Relaxed structures from a DFT study of SiClI adsorbed on Si-terminated MnP-type RhSi(011) (axes b < a < c)

They can include metastable forms and reference structures, such as a clean host or a free molecule. Learned potentials proposed many of the starting structures, and made any amorphous part.

A slab (ClIRh48Si49), relaxed in rev-vdW-DF2 with the first 48 atoms held:
99
Lattice="13.2151 0 0 -5.5688 11.9845 0 0 0 22.5" pbc="T T F"
Si 12.645 1.027 6
Si 5.431 1.414 6
Si 7.949 4.023 6
Si 0.735 4.41 6
Si 3.253 7.019 6
Si 9.255 7.406 6
Si -1.443 10.016 6
Si 4.559 10.403 6
Rh 10.353 0.718 6.726
Rh 1.421 2.201 6.726
Rh 5.657 3.714 6.726
Rh 9.94 5.197 6.726
Rh 0.961 6.71 6.726
Rh 5.244 8.194 6.726
Rh -3.735 9.707 6.726
Rh 0.548 11.19 6.726
Rh 3.475 0.243 6.992
Rh 7.711 1.756 6.992
Rh -1.221 3.239 6.992
Rh 3.015 4.752 6.992
Rh 7.298 6.235 6.992
Rh -1.681 7.748 6.992
Rh 2.602 9.231 6.992
Rh 6.838 10.744 6.992
Si 3.701 2.543 7.718
Si 9.702 2.93 7.718
Si -0.995 5.539 7.718
Si 5.006 5.926 7.718
Si 7.524 8.535 7.718
Si 0.31 8.922 7.718
Si 2.828 11.531 7.718
Si -4.386 11.918 7.718
Si 0.161 2.173 8.795
Si 6.162 2.559 8.795
Si 8.68 5.169 8.795
Si 1.466 5.556 8.795
Si 3.984 8.165 8.795
Si -3.23 8.552 8.795
Si -0.712 11.161 8.795
Si 5.289 11.548 8.795
Rh 6.848 0.35 9.521
Rh 11.084 1.863 9.521
Rh 2.152 3.346 9.521
Rh 6.388 4.859 9.521
Rh -2.544 6.343 9.521
Rh 1.692 7.856 9.521
Rh 5.975 9.339 9.521
Rh -3.004 10.852 9.521
Rh 4.225 1.399 9.729
Rh 8.439 2.915 9.725
Rh 3.747 5.913 9.738
Rh 8.047 7.392 9.737
Rh -0.955 8.91 9.735
Rh 3.352 10.385 9.734
Rh -0.487 4.387 9.761
Rh 7.588 11.929 9.774
Si 9.111 0.712 10.475
Si 1.944 1.095 10.466
Si 4.434 3.706 10.489
Si 10.422 4.089 10.469
Si -0.273 6.71 10.479
Si 5.757 7.073 10.484
Si 8.244 9.695 10.506
Si 1.055 10.072 10.481
Si 11.663 0.764 11.623
Si 0.946 3.47 11.615
Si 5.6 0.461 11.663
Si 7.026 3.786 11.665
Si 9.447 6.452 11.664
Si 2.321 6.788 11.666
Si 4.755 9.437 11.661
Si -2.398 9.783 11.667
Rh 3.28 0.178 12.25
Rh 7.699 1.567 12.261
Rh 3.013 4.572 12.284
Rh 7.155 6.153 12.268
Rh -1.683 7.575 12.281
Rh 2.441 9.159 12.267
Rh 6.831 10.557 12.308
Rh -1.33 3.111 12.35
Rh 5.015 2.639 12.508
Rh 9.27 4.131 12.514
Rh 0.315 5.629 12.482
Rh 4.548 7.149 12.503
Rh 8.84 8.629 12.525
Rh -0.171 10.157 12.495
Rh 4.131 11.61 12.467
Rh 0.664 1.147 12.634
Si 2.723 2.341 13.043
Si 5.252 4.941 13.045
Si 0.549 7.942 13.034
Si 1.822 11.334 13.05
Si -1.992 5.354 13.054
Si 6.534 8.326 13.066
Si -4.156 10.922 13.1
Si 9.891 1.914 13.155
Si -0.453 2.268 14.333
I 10.727 1.297 15.754
Cl 0.443 3.469 15.788

A slab (ClIRh48Si49), relaxed in rev-vdW-DF2 with the first 48 atoms held:
99
Lattice="13.2151 0 0 -5.5688 11.9845 0 0 0 22.5" pbc="T T F"
Si 12.645 1.027 6
Si 5.431 1.414 6
Si 7.949 4.023 6
Si 0.735 4.41 6
Si 3.253 7.019 6
Si 9.255 7.406 6
Si -1.443 10.016 6
Si 4.559 10.403 6
Rh 10.353 0.718 6.726
Rh 1.421 2.201 6.726
Rh 5.657 3.714 6.726
Rh 9.94 5.197 6.726
Rh 0.961 6.71 6.726
Rh 5.244 8.194 6.726
Rh -3.735 9.707 6.726
Rh 0.548 11.19 6.726
Rh 3.475 0.243 6.992
Rh 7.711 1.756 6.992
Rh -1.221 3.239 6.992
Rh 3.015 4.752 6.992
Rh 7.298 6.235 6.992
Rh -1.681 7.748 6.992
Rh 2.602 9.231 6.992
Rh 6.838 10.744 6.992
Si 3.701 2.543 7.718
Si 9.702 2.93 7.718
Si -0.995 5.539 7.718
Si 5.006 5.926 7.718
Si 7.524 8.535 7.718
Si 0.31 8.922 7.718
Si 2.828 11.531 7.718
Si -4.386 11.918 7.718
Si 0.161 2.173 8.795
Si 6.162 2.559 8.795
Si 8.68 5.169 8.795
Si 1.466 5.556 8.795
Si 3.984 8.165 8.795
Si -3.23 8.552 8.795
Si -0.712 11.161 8.795
Si 5.289 11.548 8.795
Rh 6.848 0.35 9.521
Rh 11.084 1.863 9.521
Rh 2.152 3.346 9.521
Rh 6.388 4.859 9.521
Rh -2.544 6.343 9.521
Rh 1.692 7.856 9.521
Rh 5.975 9.339 9.521
Rh -3.004 10.852 9.521
Rh 4.217 1.39 9.738
Rh 8.445 2.929 9.728
Rh -0.474 4.392 9.738
Rh 3.75 5.921 9.745
Rh 8.042 7.382 9.728
Rh -0.945 8.909 9.735
Rh 3.363 10.419 9.793
Rh 7.574 11.893 9.767
Si 9.119 0.74 10.444
Si 1.92 1.086 10.525
Si 4.43 3.7 10.479
Si 10.45 4.09 10.493
Si -0.268 6.703 10.488
Si 5.761 7.06 10.476
Si 8.285 9.674 10.458
Si 1.056 10.062 10.511
Si 11.724 0.832 11.588
Si 4.713 9.401 11.623
Si -2.367 9.789 11.648
Si 5.621 0.444 11.662
Si 0.925 3.461 11.661
Si 7.019 3.772 11.661
Si 9.447 6.468 11.66
Si 2.305 6.794 11.669
Rh 7.737 1.548 12.246
Rh 3.318 0.175 12.292
Rh -1.379 3.173 12.286
Rh 3.02 4.572 12.274
Rh 7.151 6.14 12.264
Rh -1.683 7.588 12.277
Rh 2.443 9.15 12.329
Rh 6.767 10.559 12.339
Rh 5.029 2.624 12.494
Rh 9.242 4.17 12.515
Rh 0.313 5.634 12.502
Rh 4.545 7.143 12.5
Rh 8.818 8.651 12.51
Rh -0.153 10.154 12.534
Rh 0.691 1.156 12.606
Rh 4.173 11.59 12.598
Si 9.923 1.969 13.01
Si 2.731 2.348 13.049
Si 5.254 4.923 13.041
Si 6.549 8.272 13.049
Si -4.098 10.92 13.05
Si -1.986 5.358 13.06
Si 0.545 7.931 13.071
Si 1.838 11.324 13.097
Si 5.716 11.203 14.309
I 12.683 1.111 15.364
Cl 5.302 9.976 15.944

A slab (ClIRh48Si49), relaxed in rev-vdW-DF2 with the first 48 atoms held:
99
Lattice="13.2151 0 0 -5.5688 11.9845 0 0 0 22.5" pbc="T T F"
Si 12.645 1.027 6
Si 5.431 1.414 6
Si 7.949 4.023 6
Si 0.735 4.41 6
Si 3.253 7.019 6
Si 9.255 7.406 6
Si -1.443 10.016 6
Si 4.559 10.403 6
Rh 10.353 0.718 6.726
Rh 1.421 2.201 6.726
Rh 5.657 3.714 6.726
Rh 9.94 5.197 6.726
Rh 0.961 6.71 6.726
Rh 5.244 8.194 6.726
Rh -3.735 9.707 6.726
Rh 0.548 11.19 6.726
Rh 3.475 0.243 6.992
Rh 7.711 1.756 6.992
Rh -1.221 3.239 6.992
Rh 3.015 4.752 6.992
Rh 7.298 6.235 6.992
Rh -1.681 7.748 6.992
Rh 2.602 9.231 6.992
Rh 6.838 10.744 6.992
Si 3.701 2.543 7.718
Si 9.702 2.93 7.718
Si -0.995 5.539 7.718
Si 5.006 5.926 7.718
Si 7.524 8.535 7.718
Si 0.31 8.922 7.718
Si 2.828 11.531 7.718
Si -4.386 11.918 7.718
Si 0.161 2.173 8.795
Si 6.162 2.559 8.795
Si 8.68 5.169 8.795
Si 1.466 5.556 8.795
Si 3.984 8.165 8.795
Si -3.23 8.552 8.795
Si -0.712 11.161 8.795
Si 5.289 11.548 8.795
Rh 6.848 0.35 9.521
Rh 11.084 1.863 9.521
Rh 2.152 3.346 9.521
Rh 6.388 4.859 9.521
Rh -2.544 6.343 9.521
Rh 1.692 7.856 9.521
Rh 5.975 9.339 9.521
Rh -3.004 10.852 9.521
Rh 8.443 2.919 9.738
Rh -0.478 4.396 9.735
Rh 3.743 5.908 9.738
Rh 8.049 7.394 9.745
Rh 3.357 10.391 9.728
Rh 7.565 11.902 9.728
Rh 4.207 1.394 9.767
Rh -0.924 8.938 9.793
Si 1.088 10.079 10.445
Si 9.134 0.714 10.492
Si 1.894 1.104 10.458
Si 4.435 3.697 10.525
Si 10.451 4.079 10.488
Si -0.276 6.696 10.511
Si 5.748 7.075 10.479
Si 8.235 9.697 10.476
Si 5.643 0.497 11.589
Si 0.92 3.477 11.648
Si -2.417 9.734 11.622
Si 11.713 0.807 11.66
Si 7.009 3.796 11.662
Si 9.45 6.452 11.669
Si 2.294 6.783 11.663
Si 4.723 9.453 11.661
Rh 2.404 9.167 12.246
Rh 3.337 0.1 12.339
Rh 7.718 1.585 12.286
Rh -1.365 3.169 12.277
Rh 3.02 4.582 12.292
Rh 7.133 6.164 12.274
Rh -1.687 7.57 12.328
Rh 6.814 10.571 12.263
Rh 0.743 1.156 12.51
Rh 9.238 4.156 12.502
Rh 0.318 5.639 12.534
Rh 4.52 7.165 12.494
Rh 8.822 8.63 12.499
Rh 4.146 11.637 12.515
Rh 5.017 2.613 12.604
Rh -0.203 10.166 12.598
Si 2.674 2.384 13.049
Si 5.238 4.965 13.049
Si 6.51 8.338 13.041
Si -4.214 10.923 13.049
Si 1.863 11.327 13.012
Si 9.955 1.955 13.06
Si -1.992 5.335 13.071
Si 0.539 7.937 13.097
Si -1.214 11.396 14.31
I 5.484 1.471 15.374
Cl -2.153 10.497 15.94

A slab (ClIRh48Si49), relaxed in rev-vdW-DF2 with the first 48 atoms held:
99
Lattice="13.2151 0 0 -5.5688 11.9845 0 0 0 22.5" pbc="T T F"
Si 12.645 1.027 6
Si 5.431 1.414 6
Si 7.949 4.023 6
Si 0.735 4.41 6
Si 3.253 7.019 6
Si 9.255 7.406 6
Si -1.443 10.016 6
Si 4.559 10.403 6
Rh 10.353 0.718 6.726
Rh 1.421 2.201 6.726
Rh 5.657 3.714 6.726
Rh 9.94 5.197 6.726
Rh 0.961 6.71 6.726
Rh 5.244 8.194 6.726
Rh -3.735 9.707 6.726
Rh 0.548 11.19 6.726
Rh 3.475 0.243 6.992
Rh 7.711 1.756 6.992
Rh -1.221 3.239 6.992
Rh 3.015 4.752 6.992
Rh 7.298 6.235 6.992
Rh -1.681 7.748 6.992
Rh 2.602 9.231 6.992
Rh 6.838 10.744 6.992
Si 3.701 2.543 7.718
Si 9.702 2.93 7.718
Si -0.995 5.539 7.718
Si 5.006 5.926 7.718
Si 7.524 8.535 7.718
Si 0.31 8.922 7.718
Si 2.828 11.531 7.718
Si -4.386 11.918 7.718
Si 0.161 2.173 8.795
Si 6.162 2.559 8.795
Si 8.68 5.169 8.795
Si 1.466 5.556 8.795
Si 3.984 8.165 8.795
Si -3.23 8.552 8.795
Si -0.712 11.161 8.795
Si 5.289 11.548 8.795
Rh 6.848 0.35 9.521
Rh 11.084 1.863 9.521
Rh 2.152 3.346 9.521
Rh 6.388 4.859 9.521
Rh -2.544 6.343 9.521
Rh 1.692 7.856 9.521
Rh 5.975 9.339 9.521
Rh -3.004 10.852 9.521
Rh 4.218 1.399 9.735
Rh 8.439 2.912 9.739
Rh -0.47 4.398 9.745
Rh 8.053 7.395 9.728
Rh -0.954 8.906 9.728
Rh 7.57 11.907 9.738
Rh 3.772 5.942 9.793
Rh 3.334 10.381 9.766
Si 5.785 7.084 10.444
Si 9.131 0.7 10.525
Si 1.932 1.083 10.488
Si 4.42 3.7 10.511
Si 10.445 4.079 10.479
Si -0.284 6.702 10.476
Si 8.261 9.703 10.493
Si 1.022 10.092 10.457
Si 5.617 0.481 11.649
Si 2.28 6.738 11.622
Si 4.771 9.487 11.588
Si 11.705 0.8 11.662
Si 0.931 3.456 11.669
Si 6.991 3.787 11.663
Si 9.419 6.457 11.662
Si -2.375 9.796 11.66
Rh 7.1 6.171 12.246
Rh 3.332 0.173 12.277
Rh 7.716 1.586 12.293
Rh -1.386 3.168 12.274
Rh 3.009 4.574 12.328
Rh -1.704 7.575 12.263
Rh 2.465 9.089 12.338
Rh 6.846 10.574 12.287
Rh 0.719 1.16 12.502
Rh 5.014 2.643 12.534
Rh 9.216 4.169 12.494
Rh 0.303 5.634 12.5
Rh 8.843 8.641 12.516
Rh -0.129 10.145 12.51
Rh 4.493 7.17 12.596
Rh 4.146 11.603 12.606
Si -2.009 5.342 13.041
Si 0.483 7.928 13.049
Si 6.559 8.332 13.011
Si 1.803 11.372 13.049
Si 9.935 1.969 13.05
Si 2.704 2.339 13.071
Si 5.236 4.941 13.096
Si -4.132 10.943 13.061
Si 3.49 8.407 14.306
I 4.616 10.467 15.372
Cl 2.557 7.501 15.936
